Relaxed crystal structures

Y4Pd3 (I-43d), relaxed in PBEsol:
{"group": "I-43d", "cell": {"a": 8.661}, "sites": [["Y", "16c", 0.061, 0.061, 0.061], ["Pd", "12a", 0.375, 0, 0.25]]}

La4P3 (I-43d), relaxed in PBEsol:
{"group": "I-43d", "cell": {"a": 8.874}, "sites": [["La", "16c", 0.0677, 0.0677, 0.0677], ["P", "12a", 0.375, 0, 0.25]]}

Ti4H3 (I-43d), relaxed in PBEsol:
{"group": "I-43d", "cell": {"a": 6.675}, "sites": [["Ti", "16c", -0.0068, -0.0068, -0.0068], ["H", "12a", 0.375, 0, 0.25]]}

La3S4 (I-43d), relaxed in PBEsol:
{"group": "I-43d", "cell": {"a": 8.609}, "sites": [["S", "16c", 0.0766, 0.0766, 0.0766], ["La", "12a", 0.375, 0, 0.25]]}
